Relaxed structures from a DFT study of one Ru atom on free-standing monolayer 1H-TaS2 with O in place of one S of the upper face

They can include metastable forms and reference structures, such as a clean host or a free molecule. Learned potentials proposed many of the starting structures, and made any amorphous part.

A slab (ORuS31Ta16, net moment 2 μB), relaxed in rev-vdW-DF2:
49
Lattice="13.3021 0 0 -6.6511 11.52 0 0 0 17" pbc="T T F"
S 0.016 0.006 6.755
S 3.342 0.002 6.88
S -1.679 2.909 6.865
S 1.678 2.888 6.873
S 4.991 2.891 6.87
S 0.019 5.784 6.935
S 3.335 5.788 6.922
S 6.657 5.789 6.95
S 9.973 5.752 6.947
S -1.634 8.643 6.93
S 8.325 8.616 6.877
S 1.697 8.663 6.94
S 0.021 11.51 6.929
S 8.331 2.88 6.95
S 4.99 8.681 7.003
S 3.344 11.499 7.023
Ta 1.64 0.944 8.411
Ta 4.987 0.995 8.449
Ta 11.746 0.994 8.404
Ta 0.014 3.823 8.445
Ta 3.345 3.836 8.449
Ta 6.746 9.655 8.443
Ta 8.289 0.952 8.523
Ta 6.621 3.828 8.47
Ta 10.028 3.811 8.504
Ta -1.671 6.724 8.496
Ta 1.693 6.749 8.505
Ta 4.969 6.729 8.512
Ta 8.331 6.769 8.504
Ta -3.334 9.603 8.451
Ta 0.042 9.595 8.505
Ta 3.294 9.562 8.593
O 0.152 0.061 9.508
S 3.303 0.017 9.993
S 6.583 0.009 10.047
S -1.598 2.846 10.043
S 1.668 2.849 9.996
S 4.967 2.878 10.043
S 8.292 2.93 10.042
S 0.014 5.738 10.028
S 3.312 5.713 10.05
S 6.674 5.735 10.037
S -1.67 8.659 10.037
S -3.321 5.752 10.061
S 1.649 8.63 10.122
S -4.972 8.701 10.059
S 9.786 0.163 10.244
S 5.07 8.447 10.226
Ru 5.127 10.699 10.245

A slab (ORuS31Ta16, net moment 2 μB), relaxed in rev-vdW-DF2:
49
Lattice="13.3021 0 0 -6.6511 11.52 0 0 0 17" pbc="T T F"
S -6.647 11.518 6.775
S 9.969 0.001 6.877
S -1.667 2.886 6.878
S 1.678 2.908 6.863
S 4.979 2.867 6.933
S 8.313 2.88 6.863
S -3.326 5.785 6.913
S -0.001 5.776 6.923
S 6.657 5.773 6.933
S 1.648 8.632 6.924
S 4.971 8.612 6.862
S -1.689 8.654 6.93
S -0.022 11.508 6.913
S 3.345 5.749 6.952
S -4.967 8.664 6.971
S -3.337 11.49 6.97
Ta 11.685 0.934 8.424
Ta 1.628 0.998 8.403
Ta 8.309 0.975 8.438
Ta 0.012 3.821 8.444
Ta 9.961 3.836 8.437
Ta 3.348 9.601 8.443
Ta 6.601 9.613 8.399
Ta 4.987 0.941 8.498
Ta 3.305 3.808 8.499
Ta 6.679 3.824 8.463
Ta -1.672 6.742 8.492
Ta 1.657 6.722 8.495
Ta 8.33 6.728 8.498
Ta 5.007 6.753 8.499
Ta -0.025 9.598 8.493
Ta -3.255 9.56 8.581
O 13.113 0.114 9.541
S 6.701 0.007 10.034
S 9.988 0.015 9.986
S 1.613 2.845 10.038
S 5.016 2.902 10.036
S 8.336 2.866 10.029
S 11.632 2.863 9.985
S -0.003 5.733 10.031
S 6.645 5.724 10.036
S 9.996 5.712 10.034
S 3.342 5.751 10.047
S 1.685 8.656 10.029
S 4.994 8.702 10.036
S -1.636 8.624 10.112
S 3.492 0.096 10.224
S 8.316 8.443 10.225
Ru -5.22 10.688 10.209

A slab (ORuS31Ta16, net moment 2 μB), relaxed in rev-vdW-DF2:
49
Lattice="13.3021 0 0 -6.6511 11.52 0 0 0 17" pbc="T T F"
S 1.643 3.131 6.682
S 6.461 11.506 6.767
S -3.034 11.43 6.88
S 5.04 2.904 6.988
S 8.332 2.932 7.021
S 11.582 2.885 6.981
S -0.041 5.802 6.959
S 3.352 5.786 6.959
S 6.685 5.83 7.024
S 9.932 5.825 7.016
S -1.66 8.633 7.035
S 1.64 8.595 6.996
S 4.955 8.64 7.01
S 0.068 11.491 7.001
S 3.27 11.5 7.01
S -4.988 8.728 7.085
Ta 1.729 0.974 7.692
Ta 3.334 3.848 8.47
Ta -0.031 3.871 8.458
Ta 1.662 6.658 8.549
Ta 11.549 0.949 8.573
Ta 5.146 1.011 8.589
Ta 8.281 1.022 8.573
Ta 6.683 3.901 8.591
Ta 9.958 3.929 8.593
Ta -1.676 6.701 8.591
Ta 4.98 6.689 8.578
Ta 8.323 6.76 8.61
Ta 0.03 9.583 8.588
Ta 3.261 9.556 8.567
Ta 6.582 9.63 8.577
Ta -3.236 9.598 8.661
O 6.115 11.347 9.639
S 1.619 2.437 9.742
Ru -5.136 11.491 9.88
S -1.643 2.851 10.09
S 4.966 2.916 10.1
S 0.011 5.666 10.115
S 3.307 5.681 10.114
S 1.656 8.565 10.144
S 4.951 8.636 10.127
S 3.26 11.5 10.127
S 8.329 2.917 10.153
S -3.338 5.817 10.188
S 6.658 5.825 10.168
S -1.606 8.588 10.173
S 0.084 11.507 10.166
S -5.035 8.997 10.286
S -2.9 11.416 10.318

A slab (ORuS31Ta16, net moment 2 μB), relaxed in rev-vdW-DF2:
49
Lattice="13.3021 0 0 -6.6511 11.52 0 0 0 17" pbc="T T F"
S 0.087 0.229 6.295
S -4.844 8.517 6.53
S 3.488 0.095 6.629
S 11.613 2.922 6.641
S 1.772 2.995 6.664
S 0.036 5.821 6.736
S -1.6 8.664 6.718
S 6.76 0.04 6.796
S 5.105 2.928 6.801
S 9.927 5.756 6.766
S 1.685 8.616 6.83
S 3.376 11.395 6.848
S 8.34 2.833 6.858
S 3.404 5.838 6.91
S 6.585 5.834 6.963
S 5.091 8.705 7.488
Ru 7.214 10.013 7.746
Ta 1.677 0.982 8.085
Ta 11.814 0.99 8.117
Ta -3.348 9.669 8.145
Ta 0 3.834 8.197
Ta 5.058 0.971 8.333
Ta 3.398 3.829 8.336
Ta 10.032 3.836 8.335
Ta -1.687 6.737 8.278
Ta 0.002 9.66 8.342
Ta 8.41 0.887 8.412
Ta 6.693 3.819 8.448
Ta 1.656 6.713 8.392
Ta 8.334 6.769 8.373
Ta 3.1 9.562 8.574
Ta 4.962 6.619 8.712
O 0.077 0.106 9.2
S 8.13 8.831 9.743
Ta 5.717 9.838 9.673
S 3.282 0.048 9.754
S -1.563 2.808 9.785
S 1.637 2.79 9.756
S -0.062 5.705 9.838
S -1.775 8.682 9.802
S 6.674 0.011 9.945
S 5.012 2.849 9.946
S 8.426 2.829 9.946
S -3.319 5.773 9.886
S 3.151 5.59 10.023
S 1.467 8.587 10.042
S 3.795 11.454 10.039
S 6.761 5.74 10.069
S 4.554 8.141 10.705

A slab (ORuS31Ta16, net moment 2 μB), relaxed in rev-vdW-DF2:
49
Lattice="13.3021 0 0 -6.6511 11.52 0 0 0 17" pbc="T T F"
S -0.007 0.225 6.71
S -4.761 8.494 6.769
S 4.754 8.499 6.765
S 6.649 0.016 6.934
S 1.697 2.896 6.903
S 8.31 2.865 6.949
S 11.603 2.899 6.908
S 3.336 5.722 6.943
S 9.965 5.722 6.942
S -1.641 8.659 6.921
S 1.634 8.658 6.926
S -3.344 11.514 6.947
S 3.34 11.517 6.947
S 4.989 2.87 6.952
S -0.006 5.772 6.961
S 6.65 5.77 6.977
Ru 6.649 9.572 7.397
Ta 1.584 0.963 8.444
Ta 11.716 0.966 8.448
Ta 5 0.953 8.513
Ta 8.302 0.953 8.514
Ta 0.005 3.791 8.461
Ta 3.324 3.823 8.506
Ta 6.655 3.813 8.523
Ta 9.97 3.823 8.508
Ta -1.721 6.759 8.49
Ta 1.718 6.753 8.489
Ta 4.949 6.776 8.505
Ta 8.351 6.769 8.508
Ta -3.35 9.547 8.487
Ta 3.343 9.548 8.487
Ta -0.007 9.617 8.491
O -0.002 0.255 9.675
Ta 6.65 9.831 9.653
S 1.653 2.852 10.04
S 11.646 2.854 10.038
S -0.006 5.753 9.995
S 6.649 5.781 10.044
S 1.638 8.662 10.049
S -3.417 11.511 10.03
S 3.412 11.512 10.033
S 6.648 -0.001 10.084
S 4.976 2.867 10.079
S 8.322 2.862 10.084
S 3.326 5.731 10.061
S 9.975 5.73 10.064
S -1.645 8.664 10.053
S -4.785 8.532 10.29
S 4.778 8.536 10.29

A slab (ORuS31Ta16, net moment 2 μB), relaxed in rev-vdW-DF2:
49
Lattice="13.3021 0 0 -6.6511 11.52 0 0 0 17" pbc="T T F"
S 0.196 0.525 6.572
S 4.55 8.168 6.617
S 3.761 11.273 6.722
S 8.342 2.849 7.027
S 4.994 2.869 7.045
S -1.693 3.006 6.956
S 1.733 2.98 7.007
S 3.252 5.658 7.05
S 1.516 8.608 6.977
Ru 5.837 10.017 7.01
S 0.016 11.505 7.023
S -0.072 5.797 7.077
S 6.664 5.78 7.086
S 9.899 5.807 7.071
S -1.758 8.685 7.059
S -3.331 11.499 7.075
S 8.005 8.809 7.309
Ta 11.873 1.026 8.349
Ta 3.342 9.392 8.387
Ta 1.662 1.084 8.544
Ta 8.288 0.941 8.58
Ta 5.015 0.973 8.616
Ta 0.014 3.837 8.568
Ta 3.354 3.814 8.644
Ta 6.648 3.781 8.609
Ta 9.974 3.835 8.591
Ta 1.666 6.738 8.601
Ta 4.885 6.685 8.575
Ta -1.754 6.797 8.637
Ta -0.034 9.58 8.599
Ta 8.304 6.746 8.691
Ta -3.357 9.618 8.694
Ta 6.693 9.775 9.234
O 0.102 0.163 9.575
S 3.492 11.475 9.821
S 11.655 2.797 10.083
S -0.041 5.761 10.13
S 1.692 8.689 10.111
S 3.285 0.042 10.172
S 6.702 0.004 10.165
S 8.348 2.82 10.152
S 1.649 2.892 10.178
S 5.014 2.857 10.201
S 3.292 5.737 10.18
S 6.628 5.735 10.163
S 9.97 5.714 10.205
S 4.893 8.554 10.207
S -1.655 8.674 10.226
S -4.894 8.561 10.428

A slab (ORuS31Ta16, net moment 2 μB), relaxed in rev-vdW-DF2:
49
Lattice="13.3021 0 0 -6.6511 11.52 0 0 0 17" pbc="T T F"
S 0.191 0.576 6.484
S 1.614 3.708 6.452
S -3.164 11.207 6.803
S 11.552 2.96 6.865
S 4.739 2.695 6.978
S -0.051 6.036 7.026
S 0.003 11.456 7.045
S 3.334 11.46 7.036
S 8.238 2.841 7.078
S 9.903 5.791 7.116
S 3.448 6.014 7.067
S -1.649 8.556 7.149
S 1.696 8.672 7.13
S 6.647 5.764 7.218
S 8.212 8.617 7.292
Ta 2.236 1.713 7.384
S 5.087 8.701 7.377
Ru -5.212 10.963 8.088
Ta 11.721 0.956 8.348
Ta -0.064 3.993 8.322
Ta 3.398 4.115 8.529
Ta 5.025 0.817 8.618
Ta 8.276 0.907 8.618
Ta 9.959 3.853 8.584
Ta 6.544 3.785 8.662
Ta -1.716 6.624 8.723
Ta 1.667 6.757 8.677
Ta 0.026 9.582 8.697
Ta 8.309 6.614 8.835
Ta 5.019 6.655 8.846
Ta -3.209 9.373 8.755
Ta 3.287 9.597 8.766
Ta 6.647 9.249 9.2
O 6.349 11.2 9.253
S 1.64 2.756 9.544
S 2.955 0.058 9.803
S -1.54 2.773 9.946
S 10.107 0.085 10.124
S 4.851 2.787 10.13
S 8.302 2.813 10.153
S 0.033 5.647 10.159
S -0.022 11.506 10.236
S 6.656 5.578 10.342
S 10.006 5.573 10.305
S 3.255 5.732 10.311
S -1.584 8.566 10.334
S 1.631 8.622 10.295
S 8.44 8.41 10.548
S 4.793 8.578 10.533

A slab (ORuS31Ta16, net moment 2 μB), relaxed in rev-vdW-DF2:
49
Lattice="13.3021 0 0 -6.6511 11.52 0 0 0 17" pbc="T T F"
S -0.196 0.528 6.568
S -4.551 8.179 6.609
S -3.762 11.277 6.73
S 4.955 2.854 7.018
S 8.304 2.864 7.04
S 1.688 3.006 6.953
S 11.57 2.978 7.011
S -3.263 5.656 7.041
S -1.521 8.608 6.985
Ru 7.448 10.015 7.021
S -0.023 11.506 7.024
S 0.065 5.802 7.075
S 3.401 5.812 7.062
S 6.635 5.784 7.078
S 1.758 8.677 7.061
S 3.335 11.497 7.071
S 5.287 8.807 7.316
Ta 1.431 1.034 8.352
Ta -3.351 9.39 8.39
Ta 11.654 1.078 8.549
Ta 4.993 0.949 8.568
Ta 8.296 0.962 8.611
Ta -0.011 3.837 8.569
Ta 3.325 3.845 8.586
Ta 6.656 3.793 8.598
Ta 9.945 3.816 8.637
Ta -1.679 6.728 8.599
Ta 8.411 6.696 8.569
Ta 1.749 6.773 8.635
Ta 0.044 9.588 8.6
Ta 5 6.74 8.691
Ta 3.345 9.627 8.697
Ta 6.601 9.772 9.249
O 13.206 0.16 9.589
S -3.498 11.472 9.829
S 1.65 2.799 10.083
S 4.952 2.822 10.14
S 0.033 5.766 10.131
S -1.694 8.687 10.105
S 6.588 0.01 10.153
S 10.016 0.043 10.177
S -1.657 2.893 10.172
S 8.28 2.855 10.191
S -3.307 5.733 10.178
S 3.332 5.714 10.208
S 6.675 5.733 10.16
S -4.897 8.55 10.215
S 1.652 8.664 10.226
S 4.884 8.557 10.432

A slab (ORuS31Ta16, net moment 2 μB), relaxed in rev-vdW-DF2:
49
Lattice="13.3021 0 0 -6.6511 11.52 0 0 0 17" pbc="T T F"
S -3.12 11.385 6.668
S 6.534 11.362 6.755
S 6.683 0.013 6.935
S 1.734 3.179 6.864
S -1.649 8.59 6.937
S 5.026 2.916 6.987
S 8.388 2.866 7.004
S -3.29 5.697 6.996
S -0.015 5.764 7.02
S 3.332 5.832 6.994
S 6.697 5.75 7.009
S 1.611 8.646 6.984
S 4.938 8.606 6.994
S 8.285 8.591 6.976
S 3.302 11.509 6.986
S -1.586 2.842 7.107
Ta 1.698 1.009 7.674
Ta -3.309 9.565 8.444
Ta 5.014 0.951 8.461
Ta -0.072 9.645 8.531
Ta 3.249 9.582 8.548
Ta 11.621 0.862 8.574
Ta 8.279 0.957 8.564
Ta 6.741 3.829 8.577
Ta 9.993 3.847 8.591
Ta 3.433 3.951 8.585
Ta 8.377 6.646 8.578
Ta -1.685 6.735 8.574
Ta 5.023 6.679 8.559
Ta 1.655 6.755 8.571
Ta 6.586 9.536 8.563
Ta 0.072 3.932 8.657
O 6.239 11.153 9.636
S 2.924 0.19 9.725
Ru 0.741 1.334 9.866
S 6.572 0.024 10.112
S 5.009 2.852 10.086
S 6.682 5.756 10.137
S 4.928 8.604 10.114
S -5.008 8.672 10.071
S -1.739 8.7 10.105
S 1.593 8.676 10.119
S 3.295 11.495 10.125
S 8.376 2.845 10.157
S -3.279 5.727 10.175
S -0.025 5.844 10.162
S 3.35 5.846 10.15
S -1.354 2.65 10.272
S 1.788 3.306 10.332

A slab (ORuS31Ta16, net moment 4 μB), relaxed in rev-vdW-DF2:
49
Lattice="13.3021 0 0 -6.6511 11.52 0 0 0 17" pbc="T T F"
S 6.458 11.397 6.514
S -3.173 11.508 6.772
S 9.939 0.018 6.95
S 8.362 8.541 6.852
S 4.89 8.552 6.873
S 6.657 0.057 7.015
S 0.001 5.733 7.02
S 6.692 5.692 6.956
S 10.008 5.681 7.004
S 3.317 5.768 7.015
S -1.657 8.628 6.971
S 1.606 8.64 6.985
S -1.576 2.865 7.106
S 5.003 2.879 7.067
S 8.366 2.868 7.073
S 1.732 2.96 7.084
Ta 1.498 0.717 7.918
Ta 6.623 9.493 8.308
Ta -3.391 9.63 8.432
Ta 11.683 0.872 8.489
Ta 5.058 6.665 8.513
Ta 8.315 6.677 8.525
Ta 3.302 9.617 8.488
Ta -0.043 9.666 8.547
Ta 4.942 0.944 8.578
Ta 8.363 0.937 8.601
Ta 3.393 3.921 8.649
Ta 6.694 3.88 8.618
Ta 10.042 3.854 8.617
Ta -1.67 6.731 8.562
Ta 1.654 6.74 8.567
Ta 0.075 3.951 8.707
O 6.576 11.23 9.284
S 2.93 0.207 9.921
S 5.025 8.665 9.993
S 8.262 8.688 9.982
S 6.609 0.039 10.146
Ru 0.687 1.49 10.112
S -3.309 5.772 10.142
S 6.686 5.79 10.147
S 3.379 5.899 10.138
S -1.757 8.72 10.064
S 1.653 8.692 10.088
S 3.417 11.478 10.11
S 4.993 2.864 10.17
S 8.379 2.86 10.161
S -0.031 5.898 10.183
S -1.425 2.661 10.28
S 1.739 3.432 10.486

A slab (ORuS31Ta16, net moment 2 μB), relaxed in rev-vdW-DF2:
49
Lattice="13.3021 0 0 -6.6511 11.52 0 0 0 17" pbc="T T F"
S 9.799 5.596 6.142
S -1.588 8.817 6.2
S 6.617 11.434 6.203
S 11.648 2.757 6.299
S 1.723 2.797 6.392
S 8.302 2.815 6.403
S 8.248 8.597 6.36
S -3.335 11.508 6.385
S 0.055 11.5 6.429
S 4.937 2.873 6.483
S 6.562 5.713 6.463
S 4.96 8.56 6.473
S 3.344 11.44 6.451
S 3.19 5.757 6.697
S 1.659 8.459 6.661
S 0.024 5.683 7.273
Ta -2.052 6.871 7.436
Ta 1.573 0.862 7.902
Ta 11.737 0.916 7.905
Ru 0.008 3.365 7.915
Ta 10.016 3.705 7.888
Ta 8.285 6.693 7.937
Ta -3.367 9.541 7.89
Ta 6.643 9.63 7.94
Ta 5.014 0.902 7.973
Ta 8.361 0.935 8.007
Ta 6.691 3.778 8.01
Ta -0.002 9.615 8.011
Ta 3.275 3.752 8.094
Ta 4.988 6.711 8.105
Ta 3.382 9.561 8.073
Ta 1.788 6.755 8.556
O 6.652 11.465 8.911
S -3.251 5.752 9.407
S -1.652 8.5 9.383
S 10.097 0.016 9.546
S 1.624 2.7 9.543
S 8.402 2.878 9.541
Ta -0.896 5.246 9.509
S 8.308 8.643 9.494
S -3.371 11.454 9.472
S 5.01 2.8 9.571
S -1.623 2.892 9.623
S 6.715 5.72 9.574
S 5.075 8.676 9.614
S 0.023 11.515 9.569
S 1.655 8.839 9.746
S 3.507 5.604 9.787
S 0.689 6.093 10.858

A slab (ORuS31Ta16, net moment 2 μB), relaxed in rev-vdW-DF2:
49
Lattice="13.3021 0 0 -6.6511 11.52 0 0 0 17" pbc="T T F"
S 0 0.009 6.703
S 6.643 0.02 6.892
S 1.882 2.743 6.908
S 11.416 2.751 6.913
S 5.01 2.895 6.946
S 8.286 2.884 6.949
S 3.318 5.748 6.916
S 6.642 5.79 6.917
S 9.977 5.754 6.92
S -0.004 6.014 6.873
S 1.68 8.646 6.899
S 5.021 8.616 6.888
S 8.268 8.61 6.888
S -1.676 8.655 6.91
S -3.318 11.507 6.884
S 3.32 11.507 6.879
Ru 0.003 3.847 7.524
Ta 1.585 0.851 8.43
Ta 11.717 0.854 8.429
Ta -3.386 9.583 8.43
Ta 0.021 9.61 8.448
Ta 3.368 9.591 8.433
Ta 6.646 9.694 8.422
Ta 4.983 0.943 8.463
Ta 8.327 0.923 8.465
Ta 3.355 3.882 8.516
Ta 6.656 3.909 8.501
Ta 9.935 3.888 8.517
Ta -1.7 6.735 8.496
Ta 1.701 6.734 8.495
Ta 4.969 6.728 8.489
Ta 8.317 6.712 8.489
O -0.003 0.018 9.45
Ta 0 3.861 9.785
S 6.643 0.008 10.025
S 5.016 2.866 10.037
S 8.281 2.856 10.035
S -1.692 8.698 9.996
S 1.696 8.689 10.008
S 5.033 8.685 10.018
S 8.258 8.681 10.016
S -3.358 11.481 9.996
S 3.362 11.481 10.002
S -3.326 5.777 10.088
S 3.32 5.771 10.09
S 6.642 5.809 10.072
S 1.913 2.633 10.258
S 11.385 2.638 10.252
S -0.002 6.137 10.297

A slab (ORuS31Ta16, net moment 2 μB), relaxed in rev-vdW-DF2:
49
Lattice="13.3021 0 0 -6.6511 11.52 0 0 0 17" pbc="T T F"
S -0.016 0.878 6.437
S 11.019 2.835 6.606
S 2.218 2.857 6.66
S -3.284 11.394 6.992
S 3.27 11.38 6.989
S 5.091 2.885 7.084
S 8.195 2.865 7.119
Ru -0.043 3.139 7.073
S 1.662 8.55 7.137
S -1.644 8.569 7.146
S -0.017 11.455 7.123
S -3.301 5.78 7.162
S 3.303 5.785 7.168
S 6.657 5.783 7.175
S 5.053 8.655 7.217
S 8.218 8.672 7.208
S 0.004 5.576 7.394
Ta 11.559 1.113 8.246
Ta 1.716 1.113 8.256
Ta 8.356 0.931 8.636
Ta 4.969 0.966 8.626
Ta 9.931 3.749 8.631
Ta 3.426 3.794 8.636
Ta 6.628 3.861 8.721
Ta 8.34 6.681 8.742
Ta -3.324 9.536 8.669
Ta 0.041 9.53 8.703
Ta 3.297 9.556 8.688
Ta -1.681 6.739 8.799
Ta 1.686 6.74 8.813
Ta 4.97 6.668 8.754
Ta 6.628 9.542 8.879
O 6.659 11.464 9.015
Ta 0.01 3.913 9.356
S 3.146 0.011 10.056
S 10.165 0.015 10.078
S 6.632 -0.001 10.186
S 1.798 2.689 10.225
S 11.536 2.677 10.245
S 4.994 2.822 10.247
S 8.318 2.83 10.218
S 3.323 5.69 10.306
S 6.665 5.746 10.309
S 9.982 5.691 10.284
S 4.976 8.619 10.343
S 8.31 8.632 10.33
S -1.682 8.702 10.297
S 1.688 8.686 10.332
S -0.016 5.962 10.563

A slab (ORuS31Ta16, net moment 2 μB), relaxed in rev-vdW-DF2:
49
Lattice="13.3021 0 0 -6.6511 11.52 0 0 0 17" pbc="T T F"
Ru 0.002 3.821 6.334
S 6.646 11.516 7.282
S 9.991 -0.001 7.433
S 3.304 0.018 7.451
S 6.642 0.018 7.503
S 1.669 2.881 7.54
S 4.992 2.901 7.517
S 8.291 2.9 7.527
S 11.611 2.854 7.481
S 0.015 5.775 7.467
S 3.332 5.769 7.495
S 6.652 5.78 7.509
S 9.96 5.762 7.501
S -1.702 8.645 7.489
S 1.694 8.636 7.464
S 5.019 8.621 7.506
S 8.28 8.617 7.489
Ta 1.562 0.861 9.015
Ta 8.39 0.939 9.041
Ta 11.708 0.888 8.987
Ta 4.927 0.963 9.05
Ta -1.648 6.673 9.043
Ta 1.657 6.707 9.048
Ta -3.391 9.635 9.024
Ta 0.019 9.556 9.019
Ta 3.347 9.624 9.025
Ta 6.664 9.715 9.027
Ta 3.326 3.894 9.088
Ta 6.636 3.886 9.088
Ta 10.025 3.86 9.072
Ta 4.997 6.709 9.085
Ta 8.298 6.726 9.085
Ta -0.029 3.848 9.155
O 13.283 0.018 10.042
S 3.265 0.013 10.612
S 6.65 0.003 10.565
S 10.047 0.001 10.607
S 1.658 2.804 10.611
S 11.652 2.79 10.629
S 4.982 2.867 10.634
S 8.317 2.866 10.608
S -3.312 5.765 10.642
S -1.689 8.657 10.568
S 1.686 8.651 10.597
S 5.02 8.685 10.594
S 8.278 8.679 10.61
S 0.004 5.779 10.653
S 3.301 5.776 10.661
S 6.654 5.785 10.666

A slab (ORuS31Ta16, net moment 2 μB), relaxed in rev-vdW-DF2:
49
Lattice="13.3021 0 0 -6.6511 11.52 0 0 0 17" pbc="T T F"
S 0.33 0.109 6.65
Ru 4.956 10.631 6.746
S 9.665 0.176 6.888
S 5.042 8.383 6.893
S -1.677 2.91 7.046
S -4.943 8.604 7.019
S 1.611 8.617 7.043
S 3.388 0.04 7.124
S 6.577 0.028 7.145
S 1.718 2.915 7.124
S 3.324 5.712 7.138
S 9.96 5.745 7.112
S 0.008 5.763 7.111
S -1.654 8.649 7.106
S 4.975 2.89 7.174
S 8.26 2.943 7.177
S 6.66 5.719 7.183
Ta 11.73 0.985 8.549
Ta 3.291 9.558 8.545
Ta 6.763 9.653 8.498
Ta 1.607 0.92 8.607
Ta -0.009 3.814 8.644
Ta -3.355 9.607 8.641
Ta 8.265 0.971 8.695
Ta 3.335 3.843 8.749
Ta 10.013 3.826 8.684
Ta -1.688 6.72 8.656
Ta 1.692 6.738 8.658
Ta 4.963 6.729 8.697
Ta 8.328 6.761 8.682
Ta 0.027 9.609 8.664
Ta 4.985 0.994 8.755
Ta 6.607 3.827 8.777
O 6.614 11.511 9.442
S 5.033 8.755 10.09
S 3.406 11.512 10.071
S 1.61 2.821 10.225
S 11.661 2.817 10.22
S -3.327 5.762 10.24
S 0.005 5.756 10.199
S -1.673 8.65 10.206
S 1.686 8.663 10.213
S 8.259 8.709 10.208
S -3.406 11.511 10.224
S 4.952 2.88 10.35
S 8.347 2.885 10.271
S 3.313 5.794 10.276
S 6.654 5.817 10.265
S 0.004 11.498 10.276

A slab (ORuS31Ta16, net moment 2 μB), relaxed in rev-vdW-DF2:
49
Lattice="13.3021 0 0 -6.6511 11.52 0 0 0 17" pbc="T T F"
S 6.622 11.486 6.402
S 1.682 2.913 6.544
S 9.97 0.001 6.637
S 4.995 2.87 6.649
S 8.311 2.864 6.648
S 11.62 2.861 6.602
S 9.964 5.738 6.629
S -0.006 5.761 6.628
S -1.654 8.615 6.613
S 5.004 8.61 6.615
S 8.301 8.611 6.588
S -3.275 11.496 6.553
S 6.656 -0.001 6.663
S 3.351 5.737 6.659
S 6.646 5.74 6.651
S 1.659 8.627 6.678
Ta 1.624 0.929 7.944
Ta 11.724 0.934 8.133
Ta -3.349 9.576 8.146
Ta 6.679 9.649 8.121
Ta 4.954 0.959 8.214
Ta 8.331 0.979 8.222
Ta 0 3.795 8.15
Ta 3.31 3.785 8.214
Ta 6.676 3.834 8.231
Ta 9.964 3.841 8.207
Ta 1.671 6.649 8.211
Ta -1.683 6.702 8.192
Ta 5.015 6.72 8.22
Ta 8.317 6.697 8.203
Ta -0.057 9.6 8.212
Ta 3.387 9.592 8.188
O 0.049 -0.001 9.139
S 10.05 0.002 9.738
S 1.612 2.805 9.731
S 11.674 2.815 9.734
S -0.025 5.728 9.746
S 1.673 8.635 9.736
S 8.286 8.684 9.735
S -3.405 11.487 9.716
S 6.655 -0.001 9.774
S 4.987 2.866 9.782
S 8.333 2.869 9.794
S 3.347 5.738 9.776
S 9.973 5.747 9.775
S 6.662 5.76 9.786
S -1.695 8.618 9.76
S 5.047 8.683 9.751
Ru 1.291 0.728 10.598

A slab (ORuS31Ta16, net moment 2 μB), relaxed in rev-vdW-DF2:
49
Lattice="13.3021 0 0 -6.6511 11.52 0 0 0 17" pbc="T T F"
Ru 6.633 9.551 6.314
S -0.016 0.093 7.227
S 3.314 0.044 7.507
S 6.629 0.033 7.512
S 9.948 0.043 7.504
S 1.68 2.874 7.507
S 4.977 2.888 7.544
S 8.283 2.886 7.545
S 11.583 2.878 7.512
S 3.331 5.743 7.513
S 9.932 5.746 7.521
S -0.021 5.772 7.518
S 6.63 5.752 7.542
S 4.971 8.616 7.508
S 8.29 8.626 7.521
S -1.678 8.675 7.492
S 1.632 8.674 7.493
Ta 1.582 0.893 9.044
Ta 11.689 0.882 9.039
Ta -0.011 3.782 9.04
Ta -1.731 6.768 9.048
Ta 1.703 6.756 9.046
Ta 3.338 9.641 9.044
Ta 4.991 0.973 9.106
Ta 8.27 0.969 9.105
Ta 3.314 3.843 9.099
Ta 6.634 3.822 9.128
Ta 9.945 3.839 9.101
Ta 4.986 6.741 9.099
Ta 8.268 6.737 9.099
Ta -3.369 9.646 9.051
Ta -0.018 9.646 9.066
Ta 6.625 9.717 9.121
O 13.285 0.017 10.045
S 3.243 0.024 10.639
S 10.019 0.024 10.632
S 1.622 2.829 10.621
S 11.645 2.829 10.614
S -0.02 5.766 10.565
S 9.96 5.771 10.648
S -1.695 8.664 10.619
S 1.654 8.662 10.611
S 4.992 8.699 10.644
S 8.267 8.702 10.641
S 4.952 2.881 10.68
S 8.308 2.879 10.68
S 3.301 5.768 10.652
S 6.629 5.791 10.686
S -0.021 11.514 10.673

A slab (ORuS31Ta16, net moment 2 μB), relaxed in rev-vdW-DF2:
49
Lattice="13.3021 0 0 -6.6511 11.52 0 0 0 17" pbc="T T F"
S 6.362 11.332 6.703
S 1.671 3.242 6.765
S -2.991 11.318 6.76
S 4.987 2.857 7.132
S 8.317 2.864 7.14
S 11.63 2.864 7.119
S 6.66 5.743 7.132
S 9.965 5.737 7.136
S -0.043 5.769 7.121
S 3.367 5.787 7.132
S -1.661 8.574 7.121
S 4.974 8.577 7.117
S 8.315 8.614 7.113
S 0.058 11.515 7.13
S 3.279 11.513 7.114
Ta 1.679 0.95 7.23
S 1.653 8.615 7.167
Ta 4.966 0.873 8.647
Ta 11.668 0.903 8.632
Ta 0.06 3.818 8.641
Ta 3.265 3.838 8.647
Ta -3.299 9.639 8.641
Ta 6.64 9.621 8.63
Ta 8.325 0.956 8.711
Ta 6.668 3.838 8.708
Ta 9.956 3.839 8.709
Ta 1.655 6.633 8.688
Ta -1.67 6.698 8.702
Ta 5.021 6.692 8.709
Ta 8.311 6.685 8.708
Ta -0.061 9.61 8.688
Ta 3.35 9.596 8.676
Ru 1.494 0.841 9.467
O 6.404 11.356 9.623
S 6.651 0.005 10.249
S 4.943 2.832 10.196
S 11.678 2.808 10.203
S -0.026 5.716 10.245
S 3.347 5.733 10.246
S -1.698 8.614 10.245
S 1.659 8.619 10.21
S 5.014 8.643 10.237
S -5.013 8.686 10.208
S 3.358 11.514 10.243
S 8.315 2.862 10.279
S 1.658 2.99 10.29
S 6.656 5.744 10.285
S 9.976 5.745 10.277
S -3.215 11.433 10.297
